Relaxed structures: Pnma NdBO3(011) on C2/m Ga2O3(100)

1 cell of NdBO3(011) on 3 of Ga2O3(100), with [100] along [001]; the film is strained by +2.0% and −4.2% in the plane and +1.1% along its normal. The learned potential PET-MAD placed the film on the substrate, for up to three pairs of terminations. DFT then relaxed up to 6 Å on each side of the interface, with the rest of the substrate held and the rest of the film rigid, and the same atoms of each slab alone.

The interface (20 B, 48 Ga, 20 Nd and 132 O atoms), relaxed in r2SCAN+rVV10:
220
Lattice="0 5.807 0 -9.119 0 0 0 0 57.6" pbc="T T F"
O -7.601 1.219 6.606
O -4.562 1.219 6.606
O -1.522 1.219 6.606
O -7.599 4.522 6.624
O -4.56 4.522 6.624
O -1.52 4.522 6.624
Ga -6.081 5.777 6.883
Ga -3.042 5.777 6.883
Ga -0.002 5.777 6.883
Ga -7.6 2.866 7.483
Ga -4.56 2.866 7.483
Ga -1.52 2.866 7.483
O -6.08 2.854 8.545
O -3.04 2.854 8.545
O -0.001 2.854 8.545
O -6.079 5.8 8.773
O -3.04 5.8 8.773
O 0 5.8 8.773
Ga -7.599 5.769 9.788
Ga -4.559 5.769 9.788
Ga -1.52 5.769 9.788
Ga -6.081 2.958 10.494
Ga -3.042 2.958 10.494
Ga -0.002 2.958 10.494
O -7.601 4.153 10.629
O -4.561 4.153 10.629
O -1.522 4.153 10.629
O -7.6 1.573 10.698
O -4.561 1.573 10.698
O -1.521 1.573 10.698
O -6.079 2.749 12.517
O -3.04 2.749 12.517
O 0 2.749 12.517
O -6.079 0.141 12.605
O -3.04 0.141 12.605
O 0 0.141 12.605
Ga -7.599 1.353 12.685
Ga -4.559 1.353 12.685
Ga -1.52 1.353 12.685
Ga -6.079 4.341 13.493
Ga -3.04 4.341 13.493
Ga 0 4.341 13.493
O -7.599 4.299 14.532
O -4.559 4.299 14.532
O -1.52 4.299 14.532
O -7.599 1.485 14.616
O -4.559 1.485 14.616
O -1.52 1.485 14.616
Ga -6.079 1.442 15.655
Ga -3.04 1.442 15.655
Ga 0 1.442 15.655
Ga -7.599 4.431 16.462
Ga -4.559 4.431 16.462
Ga -1.52 4.431 16.462
O -6.079 5.643 16.542
O -3.04 5.643 16.542
O 0 5.643 16.542
O -6.079 3.035 16.63
O -3.04 3.035 16.63
O 0 3.035 16.63
O -7.599 1.599 18.547
O -4.559 1.599 18.547
O -1.52 1.599 18.547
O -7.599 4.206 18.459
O -4.559 4.206 18.459
O -1.52 4.206 18.459
Ga -6.079 2.811 18.627
Ga -3.04 2.811 18.627
Ga 0 2.811 18.627
Ga -7.599 5.799 19.435
Ga -4.559 5.799 19.435
Ga -1.52 5.799 19.435
O -6.079 5.756 20.473
O -3.04 5.756 20.473
O 0 5.756 20.473
O -6.079 2.943 20.557
O -3.04 2.943 20.557
O 0 2.943 20.557
Ga -7.599 2.9 21.596
Ga -4.559 2.9 21.596
Ga -1.52 2.9 21.596
Ga -6.079 0.081 22.404
Ga -3.04 0.081 22.404
Ga 0 0.081 22.404
O -7.599 1.293 22.483
O -4.559 1.293 22.483
O -1.52 1.293 22.483
O -7.599 4.492 22.572
O -4.559 4.492 22.572
O -1.52 4.492 22.572
O -6.068 5.644 24.385
O -3.035 5.663 24.415
O -0.021 5.657 24.398
O -3.033 3.034 24.528
O -0.026 3.047 24.465
O -6.069 3.052 24.458
Ga -4.551 4.251 24.546
Ga -7.612 4.242 24.551
Ga -1.525 4.262 24.564
Ga -6.044 1.439 25.314
Ga -3.011 1.429 25.447
Ga -0.064 1.449 25.365
O -7.598 1.415 26.277
O -4.569 1.388 26.424
O -1.512 1.408 26.507
O -7.619 4.345 26.469
O -4.57 4.357 26.477
O -1.52 4.38 26.511
Ga -6.092 4.311 27.478
Ga -3.055 4.284 27.49
Ga -0.003 4.394 27.543
Ga -7.622 1.524 28.135
O -6.201 0.112 28.435
Ga -4.592 1.389 28.366
O -6.088 2.687 28.405
O -9.067 2.76 28.415
O -3.087 0.062 28.524
O -8.992 0.168 28.516
O -3.072 2.725 28.525
Ga -1.462 1.513 28.599
O -1.629 1.31 30.54
O -4.965 0.263 30.678
Nd -7.336 5.221 30.684
O -0.479 4.388 30.763
Nd -2.822 4.947 30.796
O -8.423 1.395 31.2
O -6.429 3.213 31.298
O -4.013 3.089 31.41
B -0.626 1.311 31.498
B -4.999 0.341 32.039
B -5.256 3.197 31.951
B -0.471 4.234 32.108
O -6.201 0.348 32.7
O -3.846 0.191 32.772
O -1.663 4.094 32.782
O -0.942 1.213 32.864
O -8.454 4.38 32.855
Nd -7.574 2.211 33.37
O -5.322 3.206 33.351
Nd -3.03 2.319 33.519
Nd -0.841 5.244 34.785
Nd -5.431 5.089 34.858
O -7.669 0.327 35.005
O -3.083 4.21 35.007
O -4.479 1.428 35.492
O -9.057 3.142 35.483
O -2.129 1.279 35.559
O -6.703 3.132 35.589
B -3.323 1.341 36.201
B -7.909 3.248 36.214
B -7.696 0.336 36.387
B -3.11 4.237 36.375
O -8.888 0.405 37.032
O -4.316 4.349 37.002
O -6.564 0.152 37.115
O -1.969 4.325 37.102
O -3.346 1.38 37.579
O -7.937 3.3 37.59
Nd -5.609 2.343 37.74
Nd -1.039 2.24 37.775
Nd -3.418 5.246 39.136
Nd -7.969 5.144 39.169
O -1.113 0.296 39.328
O -5.64 4.186 39.319
O -7.01 1.521 39.791
O -2.486 3.162 39.805
O -4.685 1.279 39.88
O -0.14 3.132 39.91
B -5.878 1.341 40.522
B -1.346 3.248 40.535
B -1.133 0.336 40.708
B -5.666 4.237 40.696
O -6.872 4.349 41.323
O -0.001 0.152 41.436
O -2.325 0.405 41.353
O -4.525 4.325 41.423
O -5.902 1.38 41.9
O -1.374 3.3 41.912
Nd -3.595 2.24 42.095
Nd -8.165 2.343 42.061
Nd -1.405 5.144 43.49
Nd -5.974 5.246 43.458
O -3.669 0.296 43.65
O -8.196 4.186 43.64
O -0.447 1.521 44.112
O -5.042 3.162 44.126
O -7.241 1.279 44.2
O -2.695 3.132 44.231
B -8.434 1.341 44.843
B -3.902 3.248 44.856
B -3.689 0.336 45.029
B -8.222 4.237 45.017
O -0.309 4.349 45.644
O -4.881 0.405 45.674
O -7.081 4.325 45.744
O -2.556 0.152 45.757
O -8.476 1.359 46.223
O -3.93 3.288 46.234
Nd -1.604 2.376 46.425
Nd -6.159 2.227 46.471
Nd -8.537 5.23 47.883
Nd -3.976 5.176 47.883
O -6.246 0.322 48.085
O -1.677 4.238 48.062
O -2.998 1.496 48.587
O -7.558 3.109 48.615
O -0.657 1.366 48.659
O -5.218 3.233 48.681
B -1.852 1.384 49.326
B -6.411 3.22 49.354
B -6.276 0.352 49.495
B -1.711 4.237 49.472
O -2.943 4.285 50.042
O -7.507 0.322 50.068
O -5.087 0.346 50.139
O -0.526 4.262 50.12
Nd -8.66 2.231 50.648
Nd -4.097 2.372 50.649
O -1.863 1.499 50.695
O -6.42 3.104 50.721

The strained slab of Pnma NdBO3(011) alone (20 B, 20 Nd and 60 O atoms), relaxed in r2SCAN+rVV10:
100
Lattice="0 5.807 0 -9.119 0 0 0 0 33.6" pbc="T T F"
O -0.606 4.216 6.821
O -5.165 5.74 6.834
Nd -2.925 4.91 6.986
Nd -7.48 5.048 6.985
O -1.951 1.143 7.391
O -6.51 3.006 7.406
O -8.641 1.166 7.473
O -4.084 2.985 7.496
B -0.759 1.129 8.031
B -5.323 3.032 8.053
B -5.169 0.094 8.195
B -0.608 4.058 8.181
O -6.356 0.139 8.881
O -1.793 4.022 8.872
O -8.58 4.158 8.928
O -4.022 5.801 8.942
O -0.798 1.129 9.438
O -5.367 3.047 9.459
Nd -7.622 2.043 9.605
Nd -3.059 2.107 9.603
Nd -5.442 4.897 11.046
Nd -0.88 5.066 11.009
O -7.686 0.112 11.195
O -3.108 3.997 11.187
O -2.154 1.093 11.744
O -4.505 1.235 11.671
O -9.073 2.966 11.665
O -6.728 2.946 11.774
B -3.348 1.154 12.386
B -7.935 3.061 12.399
B -7.721 0.149 12.572
B -3.135 4.051 12.56
O -8.914 0.218 13.218
O -4.341 4.162 13.188
O -1.995 4.138 13.288
O -6.589 5.772 13.3
O -3.371 1.193 13.765
O -7.962 3.114 13.776
Nd -5.635 2.156 13.925
Nd -1.064 2.054 13.96
Nd -3.443 5.059 15.322
Nd -7.994 4.958 15.354
O -1.139 0.11 15.514
O -5.665 3.999 15.505
O -7.036 1.335 15.976
O -2.511 2.976 15.991
O -4.71 1.093 16.065
O -0.165 2.946 16.095
B -5.904 1.154 16.707
B -1.371 3.061 16.72
B -1.158 0.149 16.893
B -5.691 4.051 16.881
O -2.35 0.218 17.539
O -6.897 4.162 17.509
O -4.551 4.138 17.609
O -0.026 5.772 17.621
O -5.927 1.193 18.086
O -1.399 3.114 18.097
Nd -8.19 2.156 18.246
Nd -3.62 2.054 18.281
Nd -5.999 5.059 19.643
Nd -1.431 4.958 19.675
O -3.695 0.11 19.835
O -8.221 3.999 19.826
O -0.473 1.335 20.297
O -5.067 2.976 20.311
O -7.266 1.093 20.386
O -2.721 2.946 20.416
B -8.46 1.154 21.028
B -3.928 3.061 21.041
B -3.714 0.149 21.214
B -8.247 4.051 21.202
O -0.334 4.162 21.829
O -4.906 0.218 21.86
O -7.106 4.138 21.93
O -2.582 5.772 21.942
O -8.501 1.172 22.408
O -3.956 3.102 22.419
Nd -1.629 2.19 22.61
Nd -6.184 2.041 22.656
Nd -8.562 5.044 24.068
Nd -4.002 4.99 24.069
O -1.702 4.051 24.248
O -6.271 0.135 24.271
O -0.682 1.179 24.844
O -3.023 1.309 24.773
O -7.583 2.923 24.8
O -5.243 3.046 24.866
B -1.877 1.197 25.512
B -6.437 3.034 25.539
B -6.301 0.165 25.681
B -1.736 4.051 25.658
O -2.968 4.099 26.228
O -7.532 0.135 26.253
O -5.112 0.16 26.325
O -0.551 4.075 26.305
Nd -8.686 2.045 26.834
Nd -4.122 2.185 26.834
O -1.888 1.312 26.88
O -6.445 2.918 26.906
